Relaxed structures from a DFT study of the ligand transfer F* + AlCl(CH3)2 → CH3* + AlFCl(CH3), which hands CH3 to the added Hf atom (originally bonded to 6 F) on HfF4(100) with one added HfF4 unit

They can include metastable forms and reference structures, such as a clean host or a free molecule. Learned potentials proposed many of the starting structures, and made any amorphous part.

A slab (AlC2ClF132H6Hf33), relaxed in r2SCAN+rVV10 with the first 54 atoms held:
175
Lattice="12.5099 0 0 -3.1301 12.1119 0 0 0 32.5" pbc="T T F"
F 6.862 3.337 6
F -0.847 4.198 6.009
F -0.958 9.393 6
F 3.844 10.254 6.009
F 12.185 1.041 6.611
F 3.534 3.062 6.595
F 4.365 7.097 6.611
F 8.224 9.118 6.595
F 9.27 5.714 6.898
F 1.45 11.769 6.898
F 7.005 0.626 7.086
F -0.815 6.682 7.086
F 9.272 3.13 7.294
F 1.452 9.186 7.294
Hf 7.364 2.529 7.61
Hf 10.753 4.718 7.566
Hf -0.456 8.585 7.61
Hf 2.933 10.774 7.566
F 1.586 2.205 8.095
F 6.276 8.261 8.095
F 4.196 5.037 8.199
F 8.885 11.093 8.199
F 5.468 2.561 8.308
F 10.158 8.617 8.308
F 11.482 2.902 8.389
F 3.661 8.958 8.389
Hf -0.117 1.059 8.47
Hf 3.429 3.119 8.461
Hf 4.573 7.115 8.47
Hf 8.118 9.175 8.461
F 7.421 4.031 8.985
F -0.319 5.206 9.028
F -0.399 10.087 8.985
F 4.371 11.262 9.028
F 1.973 4.347 9.243
F 6.662 10.404 9.243
F 10.512 0.708 9.254
F 3.602 1.217 9.28
F 8.157 1.512 9.276
F 6.129 6.044 9.302
F 2.691 6.764 9.254
F 8.292 7.274 9.28
F 0.337 7.568 9.277
F -1.691 12.1 9.302
F 9.638 5.04 9.384
F 1.818 11.096 9.384
F 0.243 1.979 10.409
F 4.248 3.604 10.396
Hf 7.881 5.522 10.368
Hf 1.084 5.927 10.354
F 4.932 8.034 10.41
F 8.938 9.661 10.396
Hf 0.06 11.578 10.368
Hf 5.774 11.983 10.354
F 7.174 0.329 11.423
F 6.288 4.592 11.42
F 2.769 5.388 11.433
F -0.664 6.389 11.405
F 0.86 9.921 11.387
F 5.282 10.253 11.447
F -1.519 10.652 11.418
F 7.443 11.44 11.422
F 4.665 0.387 11.501
F 2.287 0.933 11.51
F 9.455 1.52 11.514
F 8.679 3.912 11.457
F 0.608 4.203 11.473
F 9.349 6.43 11.522
F 6.974 6.969 11.522
F 1.628 7.554 11.528
F -0.021 0.387 12.283
Hf 0.912 2.27 12.335
Hf 4.387 4.419 12.319
F 4.693 6.432 12.336
Hf 5.607 8.326 12.332
F 7.474 9.126 12.347
Hf 9.07 10.481 12.299
F 2.794 3.075 12.39
F 5.198 2.572 12.73
F 3.614 8.597 12.736
F 9.862 8.626 12.73
F 11.438 2.583 12.768
F 2.584 10.796 12.956
Hf 5.974 0.702 13.124
F 7.564 2.051 13.133
Hf 9.422 2.867 13.126
F 10.334 4.761 13.139
Hf 10.653 6.776 13.134
F -0.261 8.149 13.136
Hf 1.617 8.946 13.079
F -0.131 5.765 13.82
F 0.319 10.366 13.812
F 8.038 4.219 13.949
F 5.656 4.763 13.948
F 5.595 9.68 13.924
F -2.156 10.831 13.903
F 4.067 0.558 13.967
F 9.734 0.945 14.002
F 1.546 1.156 13.984
F 0.97 3.574 14.004
F 3.158 4.907 14.027
F 8.685 6.601 14
F 6.274 7.277 14.042
F 7.871 10.927 13.963
F 4.453 11.828 14.015
F 1.92 7.121 14.075
F 2.419 9.416 15.026
Hf -0.658 11.71 15.03
F 6.118 1.419 15.094
F 10.042 3.159 15.06
Hf 1.403 5.308 15.067
Hf 7.148 5.687 15.089
F -1.734 7.397 15.056
Hf 6.158 11.302 15.097
F -0.925 9.775 15.824
F 2.843 1.34 16.091
F -0.253 4.39 16.064
F 0.429 6.746 16.141
F 6.983 9.684 16.066
F 8.429 0.747 16.236
F 6.708 3.855 16.172
F 8.821 5.148 16.189
F 5.39 6.021 16.185
F 4.515 10.435 16.178
F 1.073 11.321 16.159
F 2.184 3.877 16.408
F 2.803 6.293 16.369
F 7.532 7.225 16.44
F -2.216 11.897 16.361
F 7.629 12.05 16.363
Hf 2.585 10.2 16.938
Hf 6.97 1.981 16.992
Hf 10.441 4.099 16.974
F 11.313 2.204 17.053
Hf -0.917 8.055 17.079
F 1.098 8.845 17.068
F 4.93 2.314 17.19
F 10.746 6.107 17.249
F 9.605 8.474 17.22
F 6.288 0.017 17.368
F 8.76 2.935 17.376
F 3.611 8.511 17.576
Hf 3.023 2.574 17.799
Hf 4.175 6.524 17.831
Hf 12.096 0.476 17.885
F 1.054 1.993 17.896
Hf 7.584 8.741 17.91
F 4.066 4.512 17.976
F 8.585 10.562 18.154
F -0.931 9.824 18.288
F 5.936 7.258 18.383
F 3.364 0.629 18.472
F 6.124 9.805 18.541
F 1.684 10.616 18.727
F 10.72 4.034 18.828
F -0.311 7.431 18.759
F 6.851 2.101 18.864
F -2.03 12 19.189
F 10.96 0.817 19.333
F 3.29 6.562 19.483
F 8.272 8.001 19.501
F 2.8 2.972 19.62
Hf -0.2 11.103 19.745
F 0.604 9.418 20.634
H -1.734 6.937 20.998
F 3.735 0.076 21.054
H -0.162 6.285 21.43
Cl -1.905 10.295 21.436
C -0.957 6.958 21.764
Al -0.28 8.739 22.082
H -1.378 6.531 22.679
H 0.895 10.473 23.546
C 0.613 9.423 23.656
H 1.525 8.861 23.876
H -0.022 9.347 24.542

A slab (AlC2ClF132H6Hf33), relaxed in r2SCAN+rVV10 with the first 54 atoms held:
175
Lattice="12.5099 0 0 -3.1301 12.1119 0 0 0 32.5" pbc="T T F"
F 6.862 3.337 6
F -0.847 4.198 6.009
F -0.958 9.393 6
F 3.844 10.254 6.009
F 12.185 1.041 6.611
F 3.534 3.062 6.595
F 4.365 7.097 6.611
F 8.224 9.118 6.595
F 9.27 5.714 6.898
F 1.45 11.769 6.898
F 7.005 0.626 7.086
F -0.815 6.682 7.086
F 9.272 3.13 7.294
F 1.452 9.186 7.294
Hf 7.364 2.529 7.61
Hf 10.753 4.718 7.566
Hf -0.456 8.585 7.61
Hf 2.933 10.774 7.566
F 1.586 2.205 8.095
F 6.276 8.261 8.095
F 4.196 5.037 8.199
F 8.885 11.093 8.199
F 5.468 2.561 8.308
F 10.158 8.617 8.308
F 11.482 2.902 8.389
F 3.661 8.958 8.389
Hf -0.117 1.059 8.47
Hf 3.429 3.119 8.461
Hf 4.573 7.115 8.47
Hf 8.118 9.175 8.461
F 7.421 4.031 8.985
F -0.319 5.206 9.028
F -0.399 10.087 8.985
F 4.371 11.262 9.028
F 1.973 4.347 9.243
F 6.662 10.404 9.243
F 10.512 0.708 9.254
F 3.602 1.217 9.28
F 8.157 1.512 9.276
F 6.129 6.044 9.302
F 2.691 6.764 9.254
F 8.292 7.274 9.28
F 0.337 7.568 9.277
F -1.691 12.1 9.302
F 9.638 5.04 9.384
F 1.818 11.096 9.384
F 0.243 1.979 10.409
F 4.248 3.604 10.396
Hf 7.881 5.522 10.368
Hf 1.084 5.927 10.354
F 4.932 8.034 10.41
F 8.938 9.661 10.396
Hf 0.06 11.578 10.368
Hf 5.774 11.983 10.354
F 7.17 0.32 11.423
F 6.289 4.595 11.425
F 2.769 5.393 11.428
F -0.663 6.404 11.413
F 0.872 9.921 11.377
F 5.288 10.252 11.449
F -1.516 10.64 11.421
F 7.448 11.438 11.409
F 4.666 0.376 11.512
F 2.286 0.92 11.516
F 9.448 1.507 11.534
F 8.668 3.911 11.462
F 0.595 4.21 11.465
F 9.355 6.446 11.51
F 6.976 6.97 11.526
F 1.618 7.567 11.511
F -0.019 0.387 12.27
Hf 0.909 2.278 12.331
Hf 4.388 4.418 12.323
F 4.692 6.432 12.339
Hf 5.606 8.319 12.34
Hf 9.068 10.484 12.294
F 2.789 3.069 12.356
F 7.474 9.125 12.359
F 5.192 2.571 12.747
F 3.608 8.603 12.731
F 11.431 2.572 12.761
F 9.857 8.632 12.76
F 2.588 10.793 13
Hf 5.983 0.701 13.125
F 7.558 2.057 13.126
Hf 9.423 2.874 13.136
F 10.336 4.758 13.093
Hf 10.645 6.77 13.13
Hf 1.607 8.944 13.069
F -0.276 8.157 13.17
F 0.308 10.403 13.76
F -0.163 5.776 13.851
F 5.587 9.671 13.925
F -2.181 10.86 13.911
F 7.845 10.967 13.937
F 4.082 0.572 13.98
F 1.544 1.164 13.977
F 0.957 3.593 13.979
F 8.056 4.204 13.993
F 5.662 4.768 13.967
F 3.158 4.878 13.987
F 8.684 6.574 13.989
F 1.913 7.101 14.004
F 4.479 11.822 14.007
F 9.714 0.982 14.064
F 6.264 7.261 14.063
Hf -0.649 11.726 15.006
F 6.155 1.366 15.108
F 10.106 3.208 15.051
Hf 1.426 5.325 15.071
Hf 7.151 5.682 15.128
F -1.778 7.365 15.095
F 2.348 9.366 15.058
Hf 6.155 11.294 15.098
F -0.941 9.688 15.687
F 2.854 1.362 16.039
F 7.007 9.677 16.001
F -0.24 4.436 16.084
F 0.439 6.811 16.11
F 6.748 3.806 16.184
F 8.864 5.166 16.228
F 2.908 6.278 16.19
F 4.471 10.333 16.178
F 1.032 11.273 16.182
F 8.421 0.645 16.31
F 2.159 3.835 16.334
F 5.442 5.956 16.307
F 7.58 7.232 16.403
F -2.15 11.876 16.396
F 7.663 12.048 16.354
Hf 6.989 1.939 17.016
F 11.358 2.216 17.043
Hf 10.469 4.105 16.981
Hf -0.966 8.099 16.985
Hf 2.565 10.147 16.959
F 1.015 8.844 17.118
F 4.96 2.205 17.19
F 9.584 8.457 17.218
F 8.804 2.888 17.333
F 10.836 6.137 17.346
F 3.142 12.051 17.416
Hf 3.049 2.59 17.755
F 4.122 4.406 17.787
F 3.399 8.45 17.759
Hf 12.112 0.477 17.887
F 1.082 1.954 17.946
Hf 4.152 6.452 17.893
Hf 7.537 8.817 17.874
F 5.768 7.702 18.014
F -0.989 9.923 18.096
F 8.7 10.566 18.113
F 3.337 0.618 18.367
F 6.266 10.113 18.504
F 10.709 4.015 18.842
Cl 1.791 5.786 18.809
F 1.612 10.545 18.801
F 6.897 2.072 18.883
F -0.42 7.652 18.916
F 10.945 0.813 19.307
F 8.125 7.959 19.446
F -2.079 11.963 19.35
F 2.951 2.888 19.605
Hf -0.232 11.123 19.647
F 4.618 6.162 19.687
H 2.633 8.768 20.191
Al 0.589 7.128 20.341
F -0.708 9.642 20.747
H -1.18 5.348 20.823
C 2.033 8.274 20.956
F 3.586 0.028 21.069
C -0.529 5.989 21.42
H 2.725 7.619 21.5
H 1.706 9.037 21.665
H 0.072 5.341 22.063
H -1.168 6.588 22.075
